Relaxed structures: Fm-3m ZrN(100) on P63/mmc Re(0001)

3 cells of ZrN(100) on 5 of Re(0001), with [001] along [1-100]; the film is strained by +4.0% and +0.1% in the plane and −0.4% along its normal. The learned potential PET-MAD placed the film on the substrate, for up to three pairs of terminations. DFT then relaxed up to 6 Å on each side of the interface, with the rest of the substrate held and the rest of the film rigid, and the same atoms of each slab alone.

The interface (18 N, 30 Re and 18 Zr atoms), relaxed in r2SCAN+rVV10:
66
Lattice="0 4.7649 0 -6.8775 -2.3824 0 0 0 38.4" pbc="T T F"
Re -4.127 -0.793 6.704
Re -5.502 1.589 6.704
Re -2.751 1.589 6.704
Re 0 1.589 6.704
Re -1.376 3.972 6.704
Re -5.502 -1.588 8.822
Re -4.127 0.795 8.822
Re -1.375 0.795 8.822
Re -2.751 3.177 8.822
Re 0 3.177 8.822
Re -4.127 -0.794 11.084
Re -5.502 1.588 11.084
Re -2.751 1.588 11.084
Re 0 1.588 11.084
Re -1.375 3.971 11.084
Re -1.385 0.766 13.246
Re -2.736 3.157 13.236
Re -5.497 -1.555 13.259
Re -4.103 0.805 13.278
Re -0.014 3.188 13.271
Re -5.517 1.558 15.424
Re -4.048 -0.823 15.479
Re -0.086 1.571 15.502
Re -2.73 1.638 15.691
Re -1.408 4.022 15.717
Re -5.487 -1.66 17.446
Re -6.82 0.755 17.589
Re -4.152 0.76 17.58
Re -1.167 0.765 18.108
Re -2.962 3.162 18.135
Zr -5.505 -1.641 20.156
Zr -3.206 0.732 20.232
Zr -0.909 3.114 20.23
N -5.501 0.707 20.343
N -0.928 0.728 20.285
N -3.189 3.117 20.288
N -5.499 -1.661 22.456
Zr -5.499 0.728 22.547
N -3.211 0.729 22.501
Zr -0.906 0.73 22.524
Zr -3.211 3.112 22.524
N -0.907 3.114 22.496
Zr -5.497 -1.656 24.797
N -5.497 0.727 24.797
Zr -3.205 0.727 24.797
N -0.912 0.727 24.797
N -3.205 3.109 24.797
Zr -0.912 3.109 24.797
N -5.497 -1.656 27.076
Zr -5.497 0.727 27.076
N -3.205 0.727 27.076
Zr -0.912 0.727 27.076
Zr -3.205 3.109 27.076
N -0.912 3.109 27.076
Zr -5.498 -1.655 29.34
Zr -3.205 0.727 29.34
Zr -0.913 3.109 29.34
N -5.497 0.725 29.375
N -0.912 0.725 29.375
N -3.204 3.108 29.375
Zr -5.497 0.726 31.51
Zr -0.912 0.726 31.51
Zr -3.204 3.108 31.51
N -5.496 -1.657 31.692
N -3.203 0.726 31.692
N -0.911 3.108 31.692

The strained slab of Fm-3m ZrN(100) alone (18 N and 18 Zr atoms), relaxed in r2SCAN+rVV10:
36
Lattice="0 4.7649 0 -6.8775 -2.3824 0 0 0 25.6" pbc="T T F"
N -5.492 0.74 7.09
N -0.907 0.74 7.09
N -3.199 3.122 7.09
Zr -5.492 -1.643 7.241
Zr -3.199 0.74 7.241
Zr -0.907 3.122 7.241
N -5.492 -1.642 9.365
Zr -5.492 0.74 9.426
N -3.199 0.74 9.365
Zr -0.907 0.74 9.426
Zr -3.199 3.123 9.426
N -0.907 3.123 9.365
Zr -5.492 -1.642 11.66
N -5.492 0.74 11.66
Zr -3.199 0.74 11.66
N -0.907 0.74 11.66
N -3.199 3.123 11.66
Zr -0.907 3.123 11.66
N -5.492 -1.642 13.94
Zr -5.492 0.74 13.94
N -3.199 0.74 13.94
Zr -0.907 0.74 13.94
Zr -3.199 3.123 13.94
N -0.907 3.123 13.94
Zr -5.492 -1.642 16.203
N -5.491 0.738 16.238
Zr -3.2 0.74 16.203
N -0.906 0.738 16.238
N -3.199 3.121 16.238
Zr -0.907 3.123 16.203
Zr -5.491 0.739 18.373
Zr -0.907 0.739 18.373
Zr -3.199 3.121 18.373
N -5.491 -1.644 18.555
N -3.198 0.739 18.555
N -0.906 3.121 18.555
